Relaxed structures from a DFT study of SF4 adsorbed on bare CoSi2(111), ending in a Si-Co-Si trilayer

They can include metastable forms and reference structures, such as a clean host or a free molecule. Learned potentials proposed many of the starting structures, and made any amorphous part.

A slab (Co27F4SSi54), relaxed in r2SCAN+rVV10 with the first 27 atoms held:
86
Lattice="11.2586 0 0 -5.6293 9.7502 0 0 0 29" pbc="T T F"
Si 0 0 5
Si 3.753 0 5
Si 7.506 0 5
Si -1.876 3.25 5
Si 1.876 3.25 5
Si 5.629 3.25 5
Si -3.753 6.5 5
Si 0 6.5 5
Si 3.753 6.5 5
Co 0 2.167 5.766
Co 3.753 2.167 5.766
Co 7.506 2.167 5.766
Co -1.876 5.417 5.766
Co 1.876 5.417 5.766
Co 5.629 5.417 5.766
Co -3.753 8.667 5.766
Co 0 8.667 5.766
Co 3.753 8.667 5.766
Si 1.876 1.083 6.532
Si 5.629 1.083 6.532
Si 9.382 1.083 6.532
Si 0 4.333 6.532
Si 3.753 4.333 6.532
Si 7.506 4.333 6.532
Si -1.876 7.583 6.532
Si 1.876 7.583 6.532
Si 5.629 7.583 6.532
Si 0.006 2.161 8.042
Si 3.758 2.161 8.041
Si 7.511 2.162 8.043
Si -1.871 5.415 8.043
Si 1.883 5.414 8.042
Si 5.634 5.415 8.043
Si -3.747 8.664 8.04
Si 0.004 8.664 8.041
Si 3.76 8.662 8.041
Co 1.882 1.078 8.845
Co 5.634 1.079 8.846
Co 9.388 1.077 8.844
Co 0.006 4.33 8.842
Co 3.758 4.329 8.842
Co 7.51 4.331 8.842
Co -1.873 7.582 8.844
Co 1.882 7.582 8.842
Co 5.637 7.581 8.844
Si -1.871 3.246 9.626
Si 1.882 3.245 9.633
Si 5.634 3.246 9.633
Si -3.748 6.497 9.64
Si 0.004 6.498 9.63
Si 3.759 6.497 9.629
Si -5.623 9.746 9.639
Si -1.872 9.747 9.641
Si 1.881 9.747 9.637
Si 1.888 1.075 11.141
Si 5.64 1.076 11.142
Si 9.394 1.074 11.14
Si 0.014 4.325 11.138
Si 3.762 4.324 11.137
Si 7.517 4.324 11.137
Si -1.868 7.579 11.139
Si 1.888 7.579 11.137
Si 5.644 7.578 11.139
Co -1.866 3.243 11.917
Co 1.886 3.243 11.929
Co 5.639 3.246 11.929
Co -3.744 6.489 11.941
Co 0.011 6.495 11.922
Co 3.762 6.494 11.921
Co -5.618 9.743 11.935
Co -1.868 9.743 11.938
Co 1.886 9.744 11.933
Si 0.005 2.163 12.588
Si 3.761 2.163 12.592
Si 7.513 2.165 12.59
Si -1.864 5.412 12.572
Si 1.884 5.413 12.586
Si 5.629 5.414 12.575
Si -3.746 8.659 12.598
Si 0.006 8.661 12.59
Si 3.76 8.66 12.59
S 7.62 4.97 15.647
F 5.977 5.296 15.716
F -1.989 4.746 15.782
F -3.397 6.474 15.996
F 7.488 4.366 17.084

A slab (Co27F4SSi54), relaxed in r2SCAN+rVV10 with the first 27 atoms held:
86
Lattice="11.2586 0 0 -5.6293 9.7502 0 0 0 29" pbc="T T F"
Si 0 0 5
Si 3.753 0 5
Si 7.506 0 5
Si -1.876 3.25 5
Si 1.876 3.25 5
Si 5.629 3.25 5
Si -3.753 6.5 5
Si 0 6.5 5
Si 3.753 6.5 5
Co 0 2.167 5.766
Co 3.753 2.167 5.766
Co 7.506 2.167 5.766
Co -1.876 5.417 5.766
Co 1.876 5.417 5.766
Co 5.629 5.417 5.766
Co -3.753 8.667 5.766
Co 0 8.667 5.766
Co 3.753 8.667 5.766
Si 1.876 1.083 6.532
Si 5.629 1.083 6.532
Si 9.382 1.083 6.532
Si 0 4.333 6.532
Si 3.753 4.333 6.532
Si 7.506 4.333 6.532
Si -1.876 7.583 6.532
Si 1.876 7.583 6.532
Si 5.629 7.583 6.532
Si 7.5 2.118 8.013
Si 3.786 2.185 8.026
Si -1.849 5.432 8.039
Si 5.588 5.434 8.012
Si 3.709 8.642 8.031
Si -3.708 8.704 8.049
Si -0.008 8.665 8.05
Si 0.056 2.184 8.05
Si 1.873 5.411 8.05
Co 9.417 1.05 8.79
Co 5.645 1.077 8.84
Co 3.759 4.347 8.84
Co 7.49 4.321 8.761
Co 5.619 7.628 8.789
Co 1.931 1.11 8.856
Co 1.852 7.566 8.895
Co -0.016 4.345 9.038
Co -1.871 7.558 9.038
Si 9.315 3.2 9.386
Si 7.43 6.465 9.387
Si 0.047 0.024 9.6
Si 7.543 0.007 9.631
Si 5.647 3.256 9.603
Si 3.781 6.524 9.63
Si 3.801 0.035 9.685
Si 1.936 3.267 9.683
Si 0.049 6.524 9.714
Si 7.596 4.38 11.042
Si 9.498 1.113 11.073
Si 2.025 1.165 11.146
Si 5.737 1.179 11.111
Si 3.894 4.373 11.111
Si 5.718 7.662 11.073
Si 1.952 7.624 11.212
Si 0.223 4.51 11.351
Si -1.608 7.682 11.351
Co -1.68 3.349 11.583
Co -3.564 6.614 11.584
Co 0.117 0.065 11.905
Co 7.649 0.084 11.921
Co 5.788 3.337 11.911
Co 3.897 6.58 11.919
Co 3.889 0.094 11.998
Co 2.029 3.317 11.996
Si 7.701 2.275 12.448
Si 5.817 5.526 12.447
Si 0.111 2.214 12.483
Si -1.887 5.406 12.548
Co 0.155 6.587 12.475
Si -3.655 8.735 12.483
Si 3.885 8.742 12.565
Si 3.923 2.264 12.651
Si 2.197 5.418 12.685
Si 0.164 8.942 12.686
F -2.265 5.183 14.105
S 0.236 6.637 14.38
F 1.401 7.307 15.226
F 0.259 5.34 15.292
F -0.875 7.312 15.288

A slab (Co27F4SSi54), relaxed in r2SCAN+rVV10 with the first 27 atoms held:
86
Lattice="11.2586 0 0 -5.6293 9.7502 0 0 0 29" pbc="T T F"
Si 0 0 5
Si 3.753 0 5
Si 7.506 0 5
Si -1.876 3.25 5
Si 1.876 3.25 5
Si 5.629 3.25 5
Si -3.753 6.5 5
Si 0 6.5 5
Si 3.753 6.5 5
Co 0 2.167 5.766
Co 3.753 2.167 5.766
Co 7.506 2.167 5.766
Co -1.876 5.417 5.766
Co 1.876 5.417 5.766
Co 5.629 5.417 5.766
Co -3.753 8.667 5.766
Co 0 8.667 5.766
Co 3.753 8.667 5.766
Si 1.876 1.083 6.532
Si 5.629 1.083 6.532
Si 9.382 1.083 6.532
Si 0 4.333 6.532
Si 3.753 4.333 6.532
Si 7.506 4.333 6.532
Si -1.876 7.583 6.532
Si 1.876 7.583 6.532
Si 5.629 7.583 6.532
Si 0.007 2.162 8.042
Si 3.758 2.162 8.041
Si 7.511 2.162 8.042
Si -1.871 5.415 8.043
Si 1.883 5.414 8.042
Si 5.635 5.415 8.043
Si -3.747 8.665 8.04
Si 0.004 8.665 8.041
Si 3.76 8.663 8.041
Co 1.883 1.079 8.845
Co 5.634 1.08 8.846
Co 9.388 1.078 8.845
Co 0.006 4.33 8.843
Co 3.758 4.329 8.842
Co 7.511 4.331 8.842
Co -1.872 7.582 8.844
Co 1.882 7.582 8.842
Co 5.637 7.582 8.844
Si -1.871 3.247 9.629
Si 1.882 3.246 9.634
Si 5.634 3.247 9.635
Si -3.747 6.498 9.639
Si 0.005 6.499 9.629
Si 3.759 6.498 9.628
Si -5.623 9.747 9.638
Si -1.871 9.748 9.64
Si 1.881 9.748 9.637
Si 1.888 1.076 11.141
Si 5.64 1.078 11.142
Si 9.394 1.075 11.14
Si 0.014 4.326 11.138
Si 3.763 4.325 11.137
Si 7.517 4.325 11.137
Si -1.867 7.58 11.139
Si 1.888 7.581 11.137
Si 5.644 7.579 11.139
Co -1.866 3.244 11.921
Co 1.887 3.244 11.929
Co 5.64 3.247 11.931
Co -3.743 6.491 11.939
Co 0.012 6.496 11.922
Co 3.762 6.496 11.92
Co -5.618 9.744 11.935
Co -1.868 9.745 11.938
Co 1.887 9.746 11.933
Si 0.006 2.164 12.589
Si 3.761 2.165 12.593
Si 7.514 2.166 12.592
Si -1.864 5.414 12.572
Si 1.884 5.414 12.585
Si 5.63 5.415 12.575
Si -3.746 8.66 12.596
Si 0.007 8.662 12.59
Si 3.76 8.662 12.589
S 7.621 5.119 15.674
F 5.983 5.465 15.736
F -1.988 4.885 15.808
F -3.377 6.637 15.936
F 7.496 4.6 17.144

A slab (Co27F4SSi54), relaxed in r2SCAN+rVV10 with the first 27 atoms held:
86
Lattice="11.2586 0 0 -5.6293 9.7502 0 0 0 29" pbc="T T F"
Si 0 0 5
Si 3.753 0 5
Si 7.506 0 5
Si -1.876 3.25 5
Si 1.876 3.25 5
Si 5.629 3.25 5
Si -3.753 6.5 5
Si 0 6.5 5
Si 3.753 6.5 5
Co 0 2.167 5.766
Co 3.753 2.167 5.766
Co 7.506 2.167 5.766
Co -1.876 5.417 5.766
Co 1.876 5.417 5.766
Co 5.629 5.417 5.766
Co -3.753 8.667 5.766
Co 0 8.667 5.766
Co 3.753 8.667 5.766
Si 1.876 1.083 6.532
Si 5.629 1.083 6.532
Si 9.382 1.083 6.532
Si 0 4.333 6.532
Si 3.753 4.333 6.532
Si 7.506 4.333 6.532
Si -1.876 7.583 6.532
Si 1.876 7.583 6.532
Si 5.629 7.583 6.532
Si 0.005 2.165 8.041
Si 3.757 2.163 8.042
Si 7.513 2.165 8.042
Si -1.872 5.413 8.04
Si 1.881 5.412 8.043
Si 5.637 5.414 8.041
Si -3.747 8.662 8.041
Si 0.004 8.662 8.043
Si 3.76 8.664 8.043
Co 1.88 1.079 8.842
Co 5.634 1.081 8.842
Co 9.389 1.081 8.845
Co 0.003 4.331 8.844
Co 3.759 4.33 8.842
Co 7.512 4.331 8.845
Co -1.872 7.578 8.844
Co 1.881 7.579 8.842
Co 5.636 7.58 8.845
Si -1.872 3.248 9.639
Si 1.881 3.247 9.628
Si 5.636 3.248 9.633
Si -3.748 6.497 9.641
Si 0.005 6.497 9.641
Si 3.758 6.497 9.633
Si -5.624 9.747 9.637
Si -1.872 9.746 9.63
Si 1.882 9.748 9.629
Si 1.885 1.075 11.137
Si 5.641 1.08 11.138
Si 9.395 1.078 11.141
Si 0.008 4.329 11.139
Si 3.767 4.326 11.137
Si 7.518 4.328 11.141
Si -1.866 7.574 11.139
Si 1.889 7.578 11.137
Si 5.641 7.577 11.142
Co -1.867 3.246 11.935
Co 1.886 3.243 11.92
Co 5.639 3.245 11.929
Co -3.742 6.494 11.938
Co 0.014 6.497 11.942
Co 3.761 6.494 11.928
Co -5.62 9.744 11.933
Co -1.868 9.745 11.922
Co 1.886 9.745 11.921
Si 0.008 2.164 12.589
Si 3.759 2.163 12.585
Si 7.512 2.161 12.589
Si -1.867 5.415 12.597
Si 1.885 5.406 12.574
Si 5.634 5.413 12.592
Si -3.745 8.663 12.59
Si 0.004 8.668 12.574
Si 3.757 8.662 12.591
F 1.857 5.714 15.729
S 1.261 7.279 15.657
F 0.57 8.795 15.785
F -0.147 6.683 15.977
F 1.817 7.482 17.104

A slab (Co27F4SSi54), relaxed in r2SCAN+rVV10 with the first 27 atoms held:
86
Lattice="11.2586 0 0 -5.6293 9.7502 0 0 0 29" pbc="T T F"
Si 0 0 5
Si 3.753 0 5
Si 7.506 0 5
Si -1.876 3.25 5
Si 1.876 3.25 5
Si 5.629 3.25 5
Si -3.753 6.5 5
Si 0 6.5 5
Si 3.753 6.5 5
Co 0 2.167 5.766
Co 3.753 2.167 5.766
Co 7.506 2.167 5.766
Co -1.876 5.417 5.766
Co 1.876 5.417 5.766
Co 5.629 5.417 5.766
Co -3.753 8.667 5.766
Co 0 8.667 5.766
Co 3.753 8.667 5.766
Si 1.876 1.083 6.532
Si 5.629 1.083 6.532
Si 9.382 1.083 6.532
Si 0 4.333 6.532
Si 3.753 4.333 6.532
Si 7.506 4.333 6.532
Si -1.876 7.583 6.532
Si 1.876 7.583 6.532
Si 5.629 7.583 6.532
Si 0.004 2.164 8.05
Si 3.754 2.17 8.036
Si 7.511 2.168 8.045
Si -1.876 5.41 8.045
Si 1.864 5.397 8.041
Si 5.655 5.402 8.041
Si -3.755 8.664 8.036
Si 0.006 8.663 8.035
Si 3.763 8.687 8.041
Co 1.885 1.078 8.833
Co 5.627 1.079 8.824
Co 3.76 4.339 8.819
Co -1.874 7.588 8.824
Co 1.893 7.573 8.821
Co 5.627 7.574 8.819
Co 9.386 1.118 8.899
Co -0.028 4.312 8.9
Co 7.54 4.313 8.901
Si 1.891 3.242 9.543
Si 5.627 3.238 9.54
Si -3.744 6.508 9.54
Si 0 6.513 9.512
Si -5.615 9.741 9.543
Si 1.866 9.744 9.512
Si 3.762 6.495 9.606
Si -1.87 9.746 9.604
Si -1.875 3.249 9.773
Si 1.899 1.07 11.135
Si 5.63 1.075 11.11
Si 3.764 4.346 11.098
Si -1.87 7.586 11.11
Si 1.914 7.561 11.104
Si 5.624 7.567 11.098
Si 9.412 1.143 11.225
Si -0.037 4.277 11.226
Si 7.556 4.304 11.235
Co 1.892 3.255 11.798
Co 5.638 3.256 11.798
Co 0.024 6.466 11.758
Co 7.504 6.489 11.798
Co 1.917 9.746 11.759
Co 5.632 9.734 11.798
Co 3.769 6.49 11.926
Co -1.858 9.739 11.911
Co -1.868 3.245 12.276
Si 0.04 8.643 12.426
Si 3.763 2.178 12.48
Si 1.903 5.408 12.487
Si 5.638 5.411 12.501
Si 3.773 8.648 12.487
Si -3.758 8.651 12.48
Si 0.123 2.095 12.638
Si 7.37 2.08 12.655
Si -1.869 5.577 12.655
F 6.949 1.71 14.164
F 0.404 1.934 14.22
F -1.759 6.129 14.164
S 9.296 3.301 14.34
F 7.923 4.093 14.823

A slab (Co27F4SSi54), relaxed in r2SCAN+rVV10 with the first 27 atoms held:
86
Lattice="11.2586 0 0 -5.6293 9.7502 0 0 0 29" pbc="T T F"
Si 0 0 5
Si 3.753 0 5
Si 7.506 0 5
Si -1.876 3.25 5
Si 1.876 3.25 5
Si 5.629 3.25 5
Si -3.753 6.5 5
Si 0 6.5 5
Si 3.753 6.5 5
Co 0 2.167 5.766
Co 3.753 2.167 5.766
Co 7.506 2.167 5.766
Co -1.876 5.417 5.766
Co 1.876 5.417 5.766
Co 5.629 5.417 5.766
Co -3.753 8.667 5.766
Co 0 8.667 5.766
Co 3.753 8.667 5.766
Si 1.876 1.083 6.532
Si 5.629 1.083 6.532
Si 9.382 1.083 6.532
Si 0 4.333 6.532
Si 3.753 4.333 6.532
Si 7.506 4.333 6.532
Si -1.876 7.583 6.532
Si 1.876 7.583 6.532
Si 5.629 7.583 6.532
Si 0.005 2.163 8.042
Si 3.757 2.165 8.041
Si 7.511 2.164 8.042
Si -1.871 5.412 8.042
Si 1.883 5.412 8.041
Si 5.634 5.413 8.041
Si -3.749 8.663 8.041
Si 0.006 8.664 8.043
Si 3.759 8.663 8.042
Co 1.881 1.081 8.843
Co 5.634 1.082 8.842
Co 9.387 1.08 8.843
Co 0.005 4.329 8.844
Co 3.758 4.331 8.846
Co 7.51 4.33 8.844
Co -1.872 7.58 8.843
Co 1.883 7.579 8.843
Co 5.634 7.579 8.844
Si -1.872 3.247 9.634
Si 1.882 3.247 9.638
Si 5.634 3.248 9.638
Si -3.749 6.496 9.635
Si 0.005 6.496 9.631
Si 3.758 6.497 9.64
Si -5.624 9.746 9.633
Si -1.872 9.748 9.632
Si 1.881 9.747 9.631
Si 1.887 1.078 11.139
Si 5.639 1.079 11.137
Si 9.392 1.077 11.139
Si 0.011 4.325 11.14
Si 3.763 4.328 11.142
Si 7.516 4.327 11.139
Si -1.868 7.575 11.139
Si 1.888 7.575 11.138
Si 5.64 7.575 11.138
Co -1.867 3.244 11.929
Co 1.886 3.244 11.934
Co 5.639 3.244 11.934
Co -3.744 6.494 11.931
Co 0.009 6.493 11.924
Co 3.761 6.495 11.938
Co -5.62 9.745 11.926
Co -1.868 9.745 11.926
Co 1.883 9.743 11.927
Si 0.005 2.161 12.592
Si 3.76 2.161 12.592
Si 7.513 2.162 12.583
Si -1.87 5.413 12.588
Si 1.881 5.413 12.593
Si 5.635 5.413 12.594
Si -3.747 8.663 12.588
Si 0.003 8.661 12.575
Si 3.761 8.665 12.578
F 6.551 0.751 15.675
F 8.773 0.487 15.751
S 1.818 9.222 15.762
F 0.409 8.336 15.921
F 1.987 9.117 17.314

A slab (Co27F4SSi54), relaxed in r2SCAN+rVV10 with the first 27 atoms held:
86
Lattice="11.2586 0 0 -5.6293 9.7502 0 0 0 29" pbc="T T F"
Si 0 0 5
Si 3.753 0 5
Si 7.506 0 5
Si -1.876 3.25 5
Si 1.876 3.25 5
Si 5.629 3.25 5
Si -3.753 6.5 5
Si 0 6.5 5
Si 3.753 6.5 5
Co 0 2.167 5.766
Co 3.753 2.167 5.766
Co 7.506 2.167 5.766
Co -1.876 5.417 5.766
Co 1.876 5.417 5.766
Co 5.629 5.417 5.766
Co -3.753 8.667 5.766
Co 0 8.667 5.766
Co 3.753 8.667 5.766
Si 1.876 1.083 6.532
Si 5.629 1.083 6.532
Si 9.382 1.083 6.532
Si 0 4.333 6.532
Si 3.753 4.333 6.532
Si 7.506 4.333 6.532
Si -1.876 7.583 6.532
Si 1.876 7.583 6.532
Si 5.629 7.583 6.532
Si 0.007 2.165 8.041
Si 3.757 2.163 8.042
Si 7.511 2.164 8.042
Si -1.87 5.413 8.041
Si 1.881 5.412 8.041
Si 5.635 5.413 8.042
Si -3.746 8.664 8.041
Si 0.004 8.663 8.042
Si 3.758 8.664 8.043
Co 1.882 1.08 8.844
Co 5.634 1.08 8.843
Co 9.389 1.081 8.842
Co 0.005 4.33 8.846
Co 3.757 4.329 8.843
Co 7.512 4.331 8.844
Co -1.871 7.579 8.844
Co 1.88 7.579 8.842
Co 5.635 7.58 8.844
Si -1.871 3.248 9.637
Si 1.881 3.247 9.638
Si 5.634 3.247 9.632
Si -3.747 6.497 9.635
Si 0.004 6.496 9.639
Si 3.758 6.497 9.63
Si -5.624 9.747 9.635
Si -1.872 9.746 9.635
Si 1.882 9.747 9.63
Si 1.887 1.078 11.14
Si 5.64 1.077 11.139
Si 9.395 1.078 11.137
Si 0.011 4.327 11.141
Si 3.762 4.325 11.139
Si 7.518 4.328 11.139
Si -1.866 7.576 11.138
Si 1.887 7.575 11.138
Si 5.643 7.576 11.139
Co -1.867 3.244 11.934
Co 1.886 3.244 11.934
Co 5.638 3.244 11.926
Co -3.743 6.494 11.931
Co 0.01 6.495 11.936
Co 3.762 6.493 11.923
Co -5.619 9.744 11.93
Co -1.867 9.745 11.931
Co 1.888 9.744 11.925
Si 0.006 2.162 12.593
Si 3.761 2.162 12.593
Si 7.51 2.163 12.58
Si -1.87 5.413 12.593
Si 1.884 5.413 12.592
Si 5.636 5.413 12.587
Si -3.747 8.663 12.59
Si 0.006 8.664 12.578
Si 3.76 8.661 12.577
F 8.541 0.726 15.638
F 6.315 0.939 15.768
S 1.768 9.417 15.767
F 2.961 8.254 15.904
F 1.623 9.368 17.325

A slab (Co27F4SSi54), relaxed in r2SCAN+rVV10 with the first 27 atoms held:
86
Lattice="11.2586 0 0 -5.6293 9.7502 0 0 0 29" pbc="T T F"
Si 0 0 5
Si 3.753 0 5
Si 7.506 0 5
Si -1.876 3.25 5
Si 1.876 3.25 5
Si 5.629 3.25 5
Si -3.753 6.5 5
Si 0 6.5 5
Si 3.753 6.5 5
Co 0 2.167 5.766
Co 3.753 2.167 5.766
Co 7.506 2.167 5.766
Co -1.876 5.417 5.766
Co 1.876 5.417 5.766
Co 5.629 5.417 5.766
Co -3.753 8.667 5.766
Co 0 8.667 5.766
Co 3.753 8.667 5.766
Si 1.876 1.083 6.532
Si 5.629 1.083 6.532
Si 9.382 1.083 6.532
Si 0 4.333 6.532
Si 3.753 4.333 6.532
Si 7.506 4.333 6.532
Si -1.876 7.583 6.532
Si 1.876 7.583 6.532
Si 5.629 7.583 6.532
Si 0.004 2.162 8.042
Si 3.759 2.163 8.043
Si 7.512 2.164 8.041
Si -1.872 5.413 8.042
Si 1.882 5.414 8.043
Si 5.636 5.415 8.041
Si -3.749 8.662 8.041
Si 0.006 8.663 8.042
Si 3.759 8.664 8.041
Co 1.881 1.079 8.842
Co 5.635 1.08 8.844
Co 9.387 1.079 8.844
Co 0.004 4.33 8.843
Co 3.76 4.331 8.842
Co 7.511 4.33 8.845
Co -1.872 7.579 8.843
Co 1.883 7.581 8.844
Co 5.634 7.58 8.845
Si -1.872 3.246 9.636
Si 1.882 3.247 9.629
Si 5.635 3.247 9.636
Si -3.749 6.497 9.638
Si 0.005 6.497 9.631
Si 3.758 6.497 9.637
Si -5.625 9.746 9.638
Si -1.871 9.747 9.631
Si 1.882 9.747 9.636
Si 1.887 1.075 11.138
Si 5.642 1.076 11.139
Si 9.392 1.076 11.138
Si 0.01 4.327 11.139
Si 3.766 4.328 11.138
Si 7.516 4.327 11.14
Si -1.867 7.575 11.139
Si 1.888 7.579 11.139
Si 5.64 7.577 11.141
Co -1.867 3.245 11.932
Co 1.887 3.244 11.924
Co 5.639 3.244 11.932
Co -3.744 6.494 11.934
Co 0.009 6.494 11.925
Co 3.762 6.494 11.933
Co -5.619 9.745 11.935
Co -1.867 9.743 11.924
Co 1.887 9.745 11.932
Si 0.006 2.163 12.576
Si 3.759 2.161 12.578
Si 7.512 2.163 12.592
Si -1.868 5.412 12.593
Si 1.881 5.412 12.579
Si 5.635 5.412 12.594
Si -3.746 8.664 12.593
Si 0.007 8.663 12.587
Si 3.759 8.663 12.593
F 2.888 3.886 15.641
S 1.622 2.975 15.767
F 0.708 4.373 15.799
F 2.661 1.67 15.869
F 1.489 2.919 17.326

A slab (Co27F4SSi54), relaxed in rev-vdW-DF2 with the first 27 atoms held:
86
Lattice="11.3464 0 0 -5.6732 9.8263 0 0 0 29.2262" pbc="T T F"
Si 0 0 5.039
Si 3.782 0 5.039
Si 7.564 0 5.039
Si -1.891 3.275 5.039
Si 1.891 3.275 5.039
Si 5.673 3.275 5.039
Si -3.782 6.551 5.039
Si 0 6.551 5.039
Si 3.782 6.551 5.039
Co 0 2.184 5.811
Co 3.782 2.184 5.811
Co 7.565 2.184 5.811
Co -1.891 5.459 5.811
Co 1.891 5.459 5.811
Co 5.673 5.459 5.811
Co -3.782 8.735 5.811
Co 0 8.735 5.811
Co 3.782 8.735 5.811
Si 1.891 1.091 6.583
Si 5.673 1.091 6.583
Si 9.455 1.091 6.583
Si 0 4.367 6.583
Si 3.782 4.367 6.583
Si 7.564 4.367 6.583
Si -1.891 7.642 6.583
Si 1.891 7.642 6.583
Si 5.673 7.642 6.583
Si 0.005 2.179 8.103
Si 3.786 2.179 8.102
Si 7.568 2.18 8.104
Si -1.887 5.458 8.104
Si 1.896 5.457 8.103
Si 5.677 5.457 8.104
Si -3.778 8.732 8.101
Si 0.002 8.732 8.103
Si 3.788 8.731 8.102
Co 1.896 1.087 8.918
Co 5.677 1.088 8.919
Co 9.46 1.086 8.917
Co 0.005 4.364 8.915
Co 3.786 4.363 8.914
Co 7.567 4.365 8.915
Co -1.889 7.641 8.917
Co 1.895 7.642 8.914
Co 5.68 7.64 8.916
Si -1.887 3.272 9.718
Si 1.896 3.271 9.724
Si 5.677 3.272 9.725
Si -3.778 6.548 9.732
Si 0.004 6.549 9.72
Si 3.787 6.548 9.719
Si -5.668 9.823 9.729
Si -1.887 9.823 9.731
Si 1.895 9.823 9.727
Si 1.9 1.085 11.234
Si 5.682 1.086 11.236
Si 9.465 1.084 11.234
Si 0.012 4.36 11.23
Si 3.789 4.359 11.229
Si 7.574 4.359 11.229
Si -1.885 7.638 11.233
Si 1.9 7.64 11.229
Si 5.686 7.638 11.232
Co -1.883 3.27 12.027
Co 1.899 3.27 12.037
Co 5.681 3.273 12.038
Co 0.01 6.547 12.029
Co 3.788 6.547 12.028
Co -5.664 9.82 12.043
Co -1.885 9.821 12.045
Co 1.899 9.822 12.04
Co -3.775 6.54 12.051
Si 0.004 2.182 12.729
Si 3.788 2.182 12.732
Si 7.57 2.183 12.732
Si -1.879 5.456 12.712
Si 1.896 5.456 12.726
Si 5.668 5.458 12.713
Si -3.778 8.728 12.738
Si 0.005 8.73 12.73
Si 3.787 8.729 12.73
S 7.69 5.042 15.798
F 6.019 5.355 15.837
F -1.986 4.812 15.939
F -3.425 6.557 16.196
F 7.539 4.404 17.242

A slab (Co27F4SSi54), relaxed in vdW-DF2 with the first 27 atoms held:
86
Lattice="11.6053 0 0 -5.8027 10.0505 0 0 0 29.8932" pbc="T T F"
Si 0 0 5.154
Si 3.869 0 5.154
Si 7.737 0 5.154
Si -1.934 3.35 5.154
Si 1.934 3.35 5.154
Si 5.802 3.35 5.154
Si -3.869 6.7 5.154
Si 0 6.7 5.154
Si 3.869 6.7 5.154
Co 0 2.234 5.944
Co 3.869 2.234 5.944
Co 7.737 2.234 5.944
Co -1.934 5.584 5.944
Co 1.934 5.584 5.944
Co 5.802 5.584 5.944
Co -3.869 8.934 5.944
Co 0 8.934 5.944
Co 3.869 8.934 5.944
Si 1.934 1.116 6.733
Si 5.802 1.116 6.733
Si 9.671 1.116 6.733
Si 0 4.466 6.733
Si 3.869 4.466 6.733
Si 7.737 4.466 6.733
Si -1.934 7.817 6.733
Si 1.934 7.817 6.733
Si 5.802 7.817 6.733
Si 0.006 2.229 8.283
Si 3.874 2.23 8.28
Si 7.742 2.228 8.283
Si -1.928 5.581 8.284
Si 1.944 5.581 8.28
Si 5.804 5.582 8.282
Si -3.864 8.931 8.281
Si 0.006 8.932 8.282
Si 3.874 8.928 8.279
Co 1.94 1.113 9.127
Co 5.807 1.115 9.129
Co 9.676 1.108 9.122
Co 0.01 4.465 9.123
Co 3.874 4.462 9.126
Co 7.738 4.465 9.121
Co -1.929 7.816 9.127
Co 1.941 7.814 9.122
Co 5.807 7.815 9.124
Si -1.929 3.346 9.944
Si 1.941 3.346 9.97
Si 5.807 3.348 9.973
Si -3.865 6.698 9.962
Si 0.007 6.699 9.962
Si 3.874 6.697 9.968
Si -5.796 10.047 9.969
Si -1.93 10.049 9.973
Si 1.938 10.046 9.967
Si 1.946 1.109 11.503
Si 5.815 1.112 11.507
Si 9.683 1.105 11.499
Si 0.016 4.46 11.501
Si 3.88 4.459 11.501
Si 7.749 4.459 11.497
Si -1.923 7.811 11.505
Si 1.947 7.811 11.496
Si 5.813 7.812 11.499
Co -1.922 3.34 12.288
Co 1.946 3.344 12.328
Co 5.816 3.349 12.333
Co -3.863 6.691 12.316
Co 0.016 6.696 12.316
Co 3.875 6.696 12.326
Co -5.792 10.043 12.327
Co -1.924 10.045 12.33
Co 1.946 10.04 12.323
Si 7.745 2.224 13.048
Si -1.923 5.583 13.034
Si 5.798 5.586 13.05
Si 0.005 2.231 13.052
Si 3.875 2.231 13.06
Si 1.939 5.579 13.057
Si -3.863 8.929 13.056
Si 0.005 8.929 13.054
Si 3.875 8.93 13.059
S 8.416 4.46 16.144
F 6.922 5.358 16.156
F -1.693 3.605 16.284
F -2.485 5.723 16.864
F 7.897 3.677 17.461

A slab (Co27F4SSi54), relaxed in rev-vdW-DF2 with the first 27 atoms held:
86
Lattice="11.3464 0 0 -5.6732 9.8263 0 0 0 29.2262" pbc="T T F"
Si 0 0 5.039
Si 3.782 0 5.039
Si 7.564 0 5.039
Si -1.891 3.275 5.039
Si 1.891 3.275 5.039
Si 5.673 3.275 5.039
Si -3.782 6.551 5.039
Si 0 6.551 5.039
Si 3.782 6.551 5.039
Co 0 2.184 5.811
Co 3.782 2.184 5.811
Co 7.565 2.184 5.811
Co -1.891 5.459 5.811
Co 1.891 5.459 5.811
Co 5.673 5.459 5.811
Co -3.782 8.735 5.811
Co 0 8.735 5.811
Co 3.782 8.735 5.811
Si 1.891 1.091 6.583
Si 5.673 1.091 6.583
Si 9.455 1.091 6.583
Si 0 4.367 6.583
Si 3.782 4.367 6.583
Si 7.564 4.367 6.583
Si -1.891 7.642 6.583
Si 1.891 7.642 6.583
Si 5.673 7.642 6.583
Si -0.015 2.173 8.066
Si 3.809 2.152 8.083
Si 7.606 2.168 8.117
Si -1.936 5.422 8.086
Si 1.883 5.498 8.088
Si 5.699 5.476 8.121
Si -3.827 8.708 8.088
Si 0.018 8.741 8.068
Si 3.797 8.774 8.125
Co 1.883 1.071 8.838
Co -0.014 4.364 8.822
Co -1.904 7.626 8.819
Co 3.74 4.342 8.933
Co 9.503 1.117 8.966
Co 5.712 1.021 9.061
Co 7.555 4.347 9.06
Co 5.664 7.64 9.065
Co 1.853 7.703 9.052
Si -1.933 9.787 9.447
Si 1.84 3.239 9.463
Si 5.646 3.245 9.484
Si -0.049 6.522 9.455
Si 3.748 6.542 9.511
Si 0.068 0.061 9.749
Si -1.799 3.297 9.72
Si -3.709 6.597 9.696
Si 7.703 0.071 9.809
Si 2.18 1.255 11.132
Si 0.306 4.525 11.095
Si -1.563 7.819 11.11
Si 4.248 4.574 11.244
Si 9.751 1.264 11.292
Si 8.038 4.677 11.317
Si 2.316 7.948 11.345
Si 6.135 1.282 11.369
Si 6.143 7.892 11.353
Co 4.19 0.233 11.609
Co 6.169 3.507 11.638
Co 0.437 6.772 11.634
Co 2.31 3.506 11.664
Co 4.224 6.785 11.69
Co -1.486 3.488 12.042
Co -3.344 6.804 12.012
Co 0.365 0.24 12.087
Co 7.927 0.176 12.318
Si 2.28 5.655 12.364
Si 4.183 2.399 12.506
Si 0.459 2.454 12.601
Si -1.397 5.719 12.615
Si 6.063 5.658 12.643
Si 0.23 8.85 12.641
Si -3.312 9.025 12.637
Si 7.939 2.533 12.707
Si 4.223 8.873 12.71
F 4.196 2.376 14.127
F 5.891 5.53 14.249
F -0.089 8.679 14.226
S 7.754 1.054 14.316
F 9.253 1.197 15.064
